Relaxed surfaces of KH2PO4 (P-1)

Miller indices refer to the conventional cell with roughly a = 7.1 Å, b = 7.3 Å, c = 7.4 Å, alpha = 88.1°, beta = 86.9°, gamma = 87.8°. A slab's termination, or an adsorbate's site, needn't be the most stable one. Unless it was free, the lattice is the bulk crystal's, which may come from another functional.

A (010) slab (32 H, 16 K, 64 O and 16 P atoms), relaxed in r2SCAN+rVV10:
128
Lattice="7.4048 0 0 0.7693 14.0121 0 0 0 30.0494" pbc="T T F"
H 3.789 10.912 8.3
O 5.916 4.557 8.495
H 7.377 4.759 8.537
O 0.998 4.879 8.555
O 6.371 11.62 8.565
H 7.887 11.737 8.708
O 4.251 10.231 8.812
O 1.493 11.732 8.838
O 3.185 13.603 8.98
O 4.203 2.718 9.097
O 2.614 6.731 9.125
K 5.172 7.019 9.178
K 4.959 0.171 9.304
K 1.638 2.268 9.342
P 5.256 3.683 9.523
P 5.553 10.849 9.553
P 1.567 5.82 9.673
K 1.654 9.118 9.695
P 2.066 12.938 9.7
O 6.328 9.548 9.978
O 7.739 6.661 10.192
O 0.921 13.809 10.173
O 6.461 2.915 10.261
O 4.696 4.626 10.699
H 3.698 4.704 10.724
O 2.099 4.942 10.829
H 5.996 9.065 10.848
O 5.088 11.615 10.772
H 6.099 2.266 10.922
H 3.664 11.961 10.908
O 2.658 12.197 11.007
H 7.492 6.594 11.223
H 7.856 13.644 11.568
H 1.47 4.168 11.765
O 5.195 1.341 11.933
H 3.696 1.614 11.944
O 2.686 1.784 11.933
O 5.417 8.324 11.918
H 1.792 11.15 11.902
H 3.961 8.519 12.033
O 2.936 8.664 12.051
O 1.343 10.505 12.517
O 7.557 13.49 12.546
O 1.107 3.582 12.588
O 7.129 6.564 12.57
P 5.616 0.402 13.064
K 5.864 4.111 13.146
P 5.944 7.397 13.057
P 2.093 2.537 13.171
P 2.396 9.543 13.243
K 6.086 11.006 13.211
O 5.276 13.607 13.649
K 2.239 6.096 13.686
O 4.823 6.603 13.657
K 2.699 13.031 13.739
O 3.523 10.363 13.839
O 3.282 3.287 13.854
H 7.25 1.421 14.144
O 1.38 1.633 14.127
O 6.261 1.25 14.244
O 6.49 8.369 14.212
H 7.489 8.492 14.171
O 1.618 8.717 14.22
H 3.491 3.007 14.839
H 3.868 9.984 15.211
O 5.741 4.274 15.83
O 0.869 4.622 15.837
O 1.099 11.741 15.805
H 7.275 4.499 15.878
O 5.98 11.357 15.923
H 7.514 11.569 15.906
O 3.836 2.628 16.21
O 4.077 9.703 16.195
K 5.43 13.971 16.311
O 2.537 6.387 16.392
K 5.121 6.895 16.364
O 2.852 13.396 16.4
K 1.273 1.984 16.839
P 4.963 3.447 16.806
K 1.496 8.88 16.903
P 5.266 10.454 16.878
P 1.416 5.593 16.992
P 1.743 12.588 16.986
O 6.016 2.486 17.533
O 7.635 6.427 17.479
O 6.253 9.409 17.461
O 7.976 13.513 17.504
O 4.424 4.327 17.998
H 3.398 4.471 18.017
H 5.568 1.841 18.147
O 1.942 4.667 18.131
O 4.674 11.206 18.117
H 3.664 11.377 18.105
O 2.164 11.65 18.116
H 5.889 8.823 18.285
H 7.678 13.359 18.482
H 7.273 6.397 18.827
O 4.701 0.794 19.043
H 3.695 1.029 19.141
H 1.261 10.724 19.127
H 1.364 3.926 19.202
O 5.261 8.048 19.221
O 2.271 1.376 19.278
H 3.661 8.287 19.326
O 2.663 8.365 19.35
O 0.898 10.076 19.789
O 7.025 6.33 19.858
O 7.207 13.194 19.876
O 1.032 3.442 20.072
P 5.293 0.053 20.349
K 5.705 3.873 20.354
P 5.793 7.171 20.377
P 1.807 2.142 20.496
P 2.103 9.308 20.526
K 5.721 10.723 20.708
K 2.4 12.82 20.745
K 2.188 5.972 20.872
O 4.745 6.26 20.924
O 3.156 10.273 20.953
O 4.943 13.4 21.069
O 5.866 1.258 21.211
O 3.108 2.76 21.237
H 6.877 1.253 21.341
O 0.988 1.371 21.484
O 6.362 8.112 21.494
H 7.387 8.232 21.512
O 1.443 8.433 21.555
H 3.57 2.079 21.75

A (01-1) slab (24 H, 12 K, 48 O and 12 P atoms), relaxed in r2SCAN+rVV10:
96
Lattice="7.0166 0 0 -0.7608 10.5333 0 0 0 33.2407" pbc="T T F"
H 2.699 5.767 7.264
O 2.418 5.357 8.087
O 4.386 6.753 8.837
P 3.602 5.518 9.198
O 4.385 4.258 9.341
H 1.31 2.032 9.395
K -0.097 5.303 9.523
H 4.53 7.858 9.857
O 1.698 2.215 10.256
O 2.669 5.77 10.461
O 4.601 8.575 10.587
O 6.619 1.079 11.09
K 4.269 2.488 11.274
H 2.986 5.301 11.306
O 6.482 7.03 11.349
H 6.852 0.115 11.49
P 0.6 2.217 11.453
O -0.118 3.522 11.506
P 5.636 8.204 11.721
K 1.984 8.151 11.775
O -0.599 9.458 12.091
O 3.439 4.638 12.636
O 1.444 1.878 12.676
H 2.414 0.743 12.899
O 4.745 7.786 12.975
O 2.301 10.529 13.147
K 6.144 5.291 13.46
O 1.718 6.266 13.586
H 4.519 8.571 13.566
H 1.618 3.098 13.655
P 2.599 5.068 13.815
O 4.774 1.63 13.883
O 1.707 3.851 14.315
P 4.024 0.338 14.354
O 4.182 9.708 14.55
H 4.9 2.379 14.596
H 1.391 7.297 14.662
K -0.262 10.528 14.726
O 3.5 5.398 15.071
H 4.143 4.648 15.328
O 1.191 8.056 15.304
O 5.071 3.477 15.531
O 3.188 0.672 15.6
O 6.452 6.406 16.041
O 6.834 1.903 16.427
K 3.905 7.747 16.382
P 0.232 7.645 16.512
H 3.483 0.1 16.62
H 6.611 5.367 16.62
P 5.972 3.089 16.729
O -0.629 8.831 16.814
K 2.3 2.988 16.858
O -0.247 4.328 17.2
O 3.017 10.062 17.641
O 1.133 7.257 17.71
O 5.013 2.678 17.937
H 2.062 6.086 17.913
O 2.704 5.336 18.17
K 6.467 0.206 18.515
H 4.813 3.438 18.578
H 1.305 8.355 18.645
O 2.023 1.027 18.691
O 4.498 6.884 18.926
P 2.181 10.396 18.887
P 3.606 5.666 19.426
O 1.431 9.105 19.358
H 4.587 7.637 19.586
H 1.686 2.163 19.674
O 4.487 4.469 19.655
K 0.061 5.443 19.78
O 3.904 0.205 20.094
O 1.46 2.948 20.266
H 3.791 9.992 20.342
O 2.766 6.097 20.605
O 4.761 8.856 20.565
O 6.804 1.277 21.149
P 0.568 2.53 21.52
K 4.221 2.583 21.466
O 6.323 7.212 21.734
H 0.113 0.086 21.75
P 5.605 8.517 21.788
O 6.739 3.705 21.891
H 3.219 5.433 21.934
K 1.935 8.246 21.966
O -0.415 9.655 22.15
O 1.604 2.159 22.653
O 3.536 4.964 22.78
O 4.506 8.519 22.985
H 1.675 2.877 23.383
K 6.302 5.432 23.718
H 4.895 8.702 23.845
O 1.82 6.477 23.9
P 2.603 5.216 24.043
O 1.819 3.982 24.404
O 3.787 5.377 25.153
H 3.506 4.967 25.977

A (1-10) slab (24 H, 12 K, 48 O and 12 P atoms), relaxed in r2SCAN+rVV10 with the first 38 atoms held:
96
Lattice="7.4048 0 0 -0.6562 10.3178 0 0 0 30.318" pbc="T T F"
O 2.834 9.475 12.107
K 5.418 8.463 12.156
H 3.759 0.17 12.699
H -0.272 5.329 12.699
K 1.444 2.196 13.242
O 4.028 1.184 13.291
O 6.76 6.228 13.401
K 1.897 7.391 13.895
O 6.207 2.264 14.041
H 5.818 3.213 14.144
O 5.107 4.5 14.231
O 5.273 10.12 14.248
P 5.182 1.098 14.303
O 4.474 6.947 14.256
P 5.592 5.962 14.381
H -0.602 10.004 14.419
H 3.643 4.394 14.454
O 0.398 9.872 14.463
O 2.627 4.272 14.582
O 4.62 1.398 15.736
H 3.604 1.276 15.864
H -0.213 5.984 15.899
O 6.192 6.116 15.855
P 0.998 10.026 15.937
P 2.064 4.572 16.015
O 2.139 1.17 16.087
O 1.317 5.868 16.07
O 2.116 9.041 16.062
H 1.428 2.457 16.174
O 1.039 3.407 16.277
K 4.693 8.597 16.423
O -0.17 9.76 16.917
O 3.219 4.486 17.027
K 5.803 3.474 17.076
H 0.113 0.341 17.619
H 3.487 5.5 17.619
O 3.756 6.513 18.211
K 1.172 7.525 18.162
O 3.668 6.091 8.312
K 1.263 6.93 8.441
H 6.402 2.298 8.469
O 6.71 1.388 8.603
K 2.161 2.211 9.034
O 5.942 7.12 8.967
H 5.571 8.035 9.044
O 5.634 4.678 9.177
P 4.846 5.971 9.209
O 4.924 9.565 9.396
H 7.041 4.62 9.458
O 0.67 4.506 9.559
H 3.336 9.304 9.552
P 5.735 0.719 9.713
O 2.347 9.125 9.656
O 4.48 1.509 9.795
O 4.407 6.254 10.733
H 3.42 6.206 10.862
O 1.626 0.497 11.007
H 0.111 0.674 11.019
P 1.263 4.697 11.03
O 6.527 0.891 11.077
O 1.764 6.151 11.149
P 1.719 9.518 11.054
O 2.369 3.701 11.187
H 1.073 7.403 11.248
O 0.684 8.37 11.32
K 4.939 3.451 11.577
O 0.094 4.436 12.01
O 7.152 1.237 18.336
K 2.299 2.45 18.873
O 5.936 7.633 18.888
H 5.542 8.575 19.019
O 5.713 5.163 19.104
O 4.884 1.99 19.206
P 4.947 6.442 19.175
O 4.843 9.855 19.232
P 5.997 1 19.335
H -0.097 5.009 19.324
O 0.888 4.883 19.39
H 3.354 9.681 19.506
O 2.385 9.401 19.659
O 4.428 6.742 20.635
O 6.607 1.17 20.806
H 3.423 6.613 20.784
H 0.215 1.076 20.859
P 1.372 4.947 20.936
O 1.721 0.859 20.959
O 2.584 4.082 21.025
P 1.664 9.806 20.995
O 1.968 6.457 21.055
H 1.366 7.24 21.241
K 5.207 3.724 21.309
O 0.727 8.686 21.356
O 0.185 4.802 21.818
K 5.566 8.876 21.789
O 2.905 9.87 22.053
H 3.47 0.373 22.549

A (001) slab (32 H, 16 K, 64 O and 16 P atoms), relaxed in r2SCAN+rVV10:
128
Lattice="7.2578 0 0 -0.6861 14.0164 0 0 0 30.4506" pbc="T T F"
H 1.907 7.666 7.395
H 2.645 0.906 7.479
O 2.268 7.13 8.109
O 2.748 1.202 8.389
O 0.379 13.313 8.482
O 6.302 2.439 8.981
O 0.067 6.239 8.98
O 5.852 9.358 9
H 6.75 9.002 9.279
O 4.244 11.265 9.333
P 1.827 0.234 9.36
H 7.133 1.905 9.405
K 2.137 3.694 9.413
O 4.655 4.323 9.364
P 1.342 7.075 9.421
K 1.625 11.136 9.437
H -0.099 5.479 9.607
O 0.883 8.482 9.743
P 5.647 3.418 9.986
K 4.72 6.899 10.005
P 5.22 10.386 10.011
K 4.788 13.805 9.964
O 0.895 1.282 10.063
O 2.134 6.342 10.441
O 2.082 13.66 10.376
O 6.882 4.229 10.589
O 6.443 11.116 10.654
O 4.568 9.499 11.135
O 5.082 2.567 11.171
H 0.7 8.537 11.405
H 1.027 1.337 11.499
H 4.122 2.836 11.512
H 3.644 9.865 11.483
H 6.903 4.416 11.633
H 6.445 11.305 11.679
O 2.798 3.164 11.961
O 2.375 10.301 11.964
O 0.633 8.537 12.396
O 1.087 1.389 12.536
O 5.158 6.323 12.542
O 4.81 13.299 12.59
K 2.12 12.915 12.931
O 7.011 4.664 13.022
K 2.472 5.831 13.05
P 1.825 9.384 13.036
P 2.242 2.305 13.081
O 6.581 11.578 13.107
P 5.831 5.491 13.586
K 5.894 1.763 13.684
O 2.824 8.465 13.676
K 5.469 8.844 13.688
P 5.459 12.493 13.674
O 3.256 1.478 13.822
H 0.783 3.785 13.78
H 0.353 10.799 13.819
O 1.528 3.221 14.164
O 4.758 4.482 14.169
O 1.116 10.204 14.177
O 4.331 11.52 14.269
O 6.327 6.346 14.793
O 5.991 13.324 14.851
H 4.826 4.279 15.168
H 0.103 6.241 15.155
H 2.876 8.138 15.207
H 4.461 11.315 15.244
H 3.197 1.158 15.283
H -0.024 13.213 15.296
O 1.346 6.129 15.599
O 1.01 13.107 15.657
O 3.006 7.933 16.182
O 3.265 0.955 16.282
O 6.495 2.216 16.287
O 6.221 9.25 16.274
O 4.767 3.959 16.628
H -0.274 8.654 16.632
H -0.018 1.652 16.671
K 2.129 3.674 16.767
P 1.878 6.96 16.777
K 1.868 10.609 16.762
O 4.513 10.989 16.774
P 1.506 13.963 16.865
O 0.756 7.875 17.343
O 1.012 0.773 17.428
P 5.781 3.132 17.37
P 5.512 10.069 17.414
K 4.865 13.622 17.401
K 5.217 6.538 17.519
O 6.936 4.048 17.915
O 2.527 6.154 17.86
O 2.179 13.13 17.909
O 6.703 10.916 18.055
O 5.225 2.273 18.489
O 4.962 9.152 18.487
H 1.12 1.021 18.818
H 0.892 8.148 18.772
H 3.901 2.601 18.939
H 6.996 4.1 18.951
H 3.693 9.588 18.967
H 6.637 10.916 19.045
O 2.941 2.87 19.279
O 2.769 9.954 19.316
O 0.894 8.337 19.797
O 1.141 1.208 19.862
O 5.203 13.112 20.009
O 5.255 5.794 20.075
O -0.13 4.155 20.387
P 2.117 9.067 20.439
K 2.617 12.554 20.445
P 2.376 2.019 20.464
K 2.549 5.649 20.487
O 6.454 10.971 20.708
H 0.178 13.974 20.843
K 5.886 1.743 21.037
H 0.89 3.532 21.045
K 5.712 8.317 21.014
P 5.995 12.378 21.03
O 3.368 1.113 21.087
P 6.196 5.203 21.091
O 3.092 8.188 21.117
H 0.587 10.451 21.171
O 1.721 2.998 21.47
O 1.485 10.095 21.451
O 0.012 13.215 21.471
O -0.3 6.14 21.969
O 5.275 4.235 22.062
O 5.069 12.323 22.341
H 5.378 4.53 22.972
H 5.43 11.787 23.055

A (010) slab (48 H, 24 K, 96 O and 24 P atoms), relaxed in r2SCAN+rVV10 with the first 78 atoms held:
192
Lattice="7.4048 0 0 0.7693 14.0121 0 0 0 37.2941" pbc="T T F"
H 7.192 1.44 14.14
H 7.576 8.446 14.14
O 6.192 1.315 14.201
O 1.317 1.643 14.181
O 6.577 8.321 14.201
O 1.702 8.649 14.181
H 3.487 2.992 15.025
H 3.872 9.998 15.025
O 0.782 4.67 15.848
O 1.167 11.676 15.848
O 5.658 4.342 15.868
H 7.188 4.545 15.909
O 6.042 11.348 15.868
H 7.573 11.551 15.909
O 3.756 2.686 16.158
O 4.141 9.692 16.158
K 5.077 6.953 16.348
K 5.462 13.959 16.348
O 2.5 6.383 16.403
O 2.885 13.39 16.403
K 1.172 1.931 16.833
P 4.91 3.457 16.818
K 1.557 8.937 16.833
P 5.295 10.463 16.818
P 1.382 5.594 17.005
P 1.767 12.6 17.005
O 5.935 2.444 17.449
O 6.32 9.45 17.449
O 7.62 6.473 17.517
O 8.004 13.479 17.517
O 4.348 4.251 18.049
O 4.733 11.257 18.049
H 3.332 4.427 18.054
O 1.867 4.659 18.139
H 3.717 11.433 18.054
O 2.252 11.665 18.139
H 5.547 1.84 18.19
H 5.931 8.846 18.19
H 7.246 6.325 18.647
H 7.631 13.331 18.647
H 1.157 3.804 19.104
H 1.541 10.81 19.104
O 4.836 0.985 19.155
H 3.371 1.218 19.24
O 2.355 1.393 19.245
O 5.22 7.991 19.155
H 3.756 8.224 19.24
O 2.74 8.399 19.245
O 0.768 3.2 19.845
O 6.873 6.178 19.778
O 1.152 10.206 19.845
O 7.258 13.184 19.778
P 5.321 0.05 20.289
P 5.705 7.056 20.289
P 1.793 2.187 20.476
K 5.531 3.713 20.461
P 2.178 9.193 20.476
K 5.916 10.719 20.461
K 2.01 5.697 20.946
O 4.587 6.267 20.892
K 2.395 12.703 20.946
O 4.972 13.273 20.892
O 2.947 2.958 21.136
O 3.332 9.964 21.136
O 5.921 0.974 21.446
H 6.92 1.1 21.385
O 1.046 1.302 21.426
O 6.306 7.98 21.446
H 7.305 8.106 21.385
O 1.43 8.308 21.426
H 3.216 2.652 22.269
H 3.6 9.658 22.269
O 5.386 4.001 23.113
O 0.511 4.329 23.093
O 5.771 11.007 23.113
O 0.895 11.335 23.093
H 6.916 4.204 23.154
H 7.301 11.21 23.154
H 3.822 10.911 8.285
O 5.928 4.534 8.502
H 7.392 4.732 8.536
O 1.011 4.854 8.545
O 6.396 11.621 8.561
H 7.914 11.727 8.718
O 4.28 10.227 8.797
O 1.518 11.712 8.861
O 3.206 13.587 8.997
O 4.192 2.713 9.094
O 2.64 6.696 9.108
K 5.194 6.992 9.157
K 4.981 0.174 9.285
K 1.635 2.254 9.392
P 5.25 3.669 9.527
P 5.581 10.839 9.542
P 1.59 5.79 9.662
K 1.698 9.088 9.656
P 2.088 12.922 9.719
O 6.364 9.532 9.945
O 7.766 6.655 10.17
O 0.942 13.787 10.194
O 6.441 2.889 10.274
O 4.689 4.623 10.693
H 3.688 4.689 10.723
O 2.098 4.918 10.826
H 6.047 9.058 10.815
O 5.121 11.581 10.775
H 6.063 2.24 10.928
H 3.697 11.946 10.917
O 2.692 12.179 11.024
H 7.508 6.558 11.184
H 7.862 13.648 11.599
H 1.409 4.11 11.813
O 5.141 1.29 11.893
O 5.471 8.323 11.922
H 1.872 11.148 11.916
H 3.619 1.577 11.964
O 2.613 1.727 11.989
H 4.087 8.535 12.009
O 3.04 8.722 12.007
O 7.13 6.503 12.55
O 1.047 3.55 12.612
O 1.433 10.518 12.562
O 7.554 13.504 12.572
P 5.581 0.401 13.053
P 5.983 7.371 13.055
P 2.062 2.529 13.226
K 5.8 4.084 13.163
P 2.466 9.508 13.227
K 6.161 11.009 13.202
K 2.254 6.019 13.676
O 4.833 6.625 13.662
O 5.27 13.584 13.661
K 2.697 13.058 13.762
O 3.233 3.276 13.884
O 3.594 10.312 13.89
O 3.494 2.338 23.404
O 3.855 9.374 23.41
K 5.16 13.605 23.532
O 2.255 6.025 23.633
K 4.834 6.632 23.618
O 2.587 13.078 23.633
K 0.927 1.641 24.092
P 4.621 3.142 24.067
K 1.288 8.566 24.131
P 5.026 10.121 24.068
P 1.105 5.279 24.239
P 1.507 12.249 24.241
O 5.655 2.132 24.732
O 7.363 6.147 24.744
O 6.041 9.1 24.682
O 7.708 13.158 24.722
O 4.048 3.928 25.287
H 3.001 4.115 25.285
O 4.475 10.923 25.305
H 3.469 11.073 25.33
H 5.216 1.502 25.378
O 1.617 4.327 25.372
O 1.947 11.36 25.401
H 5.678 8.54 25.481
H 7.4 13.015 25.696
H 6.985 6.092 26.11
O 4.396 0.471 26.271
H 3.391 0.704 26.377
H 1.024 10.41 26.366
O 1.967 1.069 26.519
H 1.041 3.592 26.479
O 4.99 7.732 26.468
O 2.399 8.027 26.601
H 3.399 7.961 26.571
O 0.647 9.762 27.02
O 6.726 5.995 27.124
O 6.915 12.876 27.1
O 0.724 3.118 27.349
K 5.389 3.563 27.638
P 5.498 6.86 27.632
P 5.769 13.741 27.575
P 1.507 1.811 27.752
P 1.838 8.982 27.767
K 5.453 10.396 27.902
K 2.107 12.477 28.009
K 1.893 5.658 28.137
O 4.448 5.954 28.186
O 2.896 9.938 28.2
O 4.651 13.075 28.297
O 5.57 0.938 28.433
O 2.808 2.423 28.497
H 6.579 0.924 28.576
O 0.692 1.03 28.733
O 6.076 7.796 28.749
H 7.101 7.918 28.758
O 1.16 8.116 28.792
H 3.266 1.739 29.009
